Relaxed crystal structures

Sc6(CN2)3N4 (C2/m), relaxed in r2SCAN:
{"group": "C2/m", "cell": {"a": 15.24, "b": 3.284, "c": 9.641, "beta": 92.2}, "sites": [["Sc", "4i", 0.1396, 0.5, 0.2667], ["Sc", "4i", 0.1779, 0, 0.5727], ["Sc", "4i", 0.209, 0.5, 0.8811], ["N", "4i", 0.2061, 0.5, 0.0962], ["N", "4i", 0.2319, 0, 0.3664], ["C", "2d", 0, 0.5, 0.5], ["N", "4i", 0.0804, 0.5, 0.5032], ["C", "4i", 0.0353, 0, 0.7812], ["N", "4i", 0.1162, 0, 0.7857], ["N", "4i", 0.9559, 0, 0.7747]]}

Sc6Hf(CN2)2N6 (C2/m), relaxed in r2SCAN:
{"group": "C2/m", "cell": {"a": 13.711, "b": 3.275, "c": 12.311, "beta": 120.69}, "sites": [["Hf", "2d", 0, 0.5, 0.5], ["Sc", "4i", 0.9394, 0.5, 0.2065], ["Sc", "4i", 0.2677, 0.5, 0.298], ["Sc", "4i", 0.1434, 0, 0.4037], ["N", "4i", 0.109, 0.5, 0.2837], ["N", "4i", 0.9622, 0, 0.3571], ["N", "4i", 0.3201, 0, 0.4404], ["C", "4i", 0.1788, 0, 0.0466], ["N", "4i", 0.2473, 0, 0.1611], ["N", "4i", 0.1134, 0, 0.9336]]}

Sc3HfCN4 (Cmmm), relaxed in r2SCAN:
{"group": "Cmmm", "cell": {"a": 4.423, "b": 25.566, "c": 4.421}, "sites": [["C", "4i", 0, 0.0243, 0], ["Hf", "4i", 0, 0.1102, 0], ["Sc", "4j", 0, 0.3826, 0.5], ["Sc", "4i", 0, 0.2941, 0], ["Sc", "4j", 0, 0.2054, 0.5], ["N", "4i", 0, 0.3811, 0], ["N", "4j", 0, 0.1194, 0.5], ["N", "4i", 0, 0.2058, 0], ["N", "4j", 0, 0.2961, 0.5]]}

Sc6Hf2C7 (Fm-3m), relaxed in r2SCAN:
{"group": "Fm-3m", "cell": {"a": 9.358}, "sites": [["Sc", "24e", 0.2643, 0, 0], ["Hf", "8c", 0.25, 0.25, 0.25], ["C", "4b", 0.5, 0.5, 0.5], ["C", "24d", 0, 0.25, 0.25]]}

Sc6(CN2)3N4 (C2/m), relaxed in r2SCAN:
{"group": "C2/m", "cell": {"a": 18.284, "b": 3.209, "c": 8.006, "beta": 106.55}, "sites": [["Sc", "4i", 0.1203, 0.5, 0.7739], ["Sc", "4i", 0.1743, 0, 0.4591], ["Sc", "4i", 0.2204, 0.5, 0.1421], ["N", "4i", 0.1768, 0, 0.9394], ["N", "4i", 0.2255, 0.5, 0.6482], ["C", "2c", 0, 0, 0.5], ["N", "4i", 0.0696, 0, 0.5591], ["C", "4i", 0.0543, 0.5, 0.2185], ["N", "4i", 0.1263, 0.5, 0.2694], ["N", "4i", 0.9869, 0.5, 0.1791]]}

Sc6(CN2)3N4 (R-3m), relaxed in r2SCAN:
{"group": "R-3m", "cell": {"a": 6.483, "c": 75.077}, "sites": [["C", "3a", 0, 0, 0], ["C", "9e", 0.5, 0, 0], ["N", "6c", 0, 0, 0.0162], ["N", "18h", 0.5143, 0.4857, 0.0161], ["Sc", "18h", 0.8337, 0.1663, 0.0332], ["N", "6c", 0, 0, 0.7152], ["N", "18h", 0.154, 0.846, 0.0481], ["C", "6c", 0, 0, 0.7318], ["C", "18h", 0.1669, 0.8331, 0.0646], ["N", "6c", 0, 0, 0.7477], ["N", "18h", 0.1804, 0.8196, 0.0804], ["Sc", "18h", 0.5013, 0.4987, 0.0998], ["N", "6c", 0, 0, 0.4478], ["N", "18h", 0.8219, 0.1781, 0.1155], ["Sc", "6c", 0, 0, 0.7996], ["Sc", "18h", 0.1624, 0.8376, 0.1321], ["N", "6c", 0, 0, 0.1489], ["N", "18h", 0.4989, 0.5011, 0.1497], ["Sc", "3b", 0, 0, 0.5], ["Sc", "9d", 0.5, 0, 0.5]]}
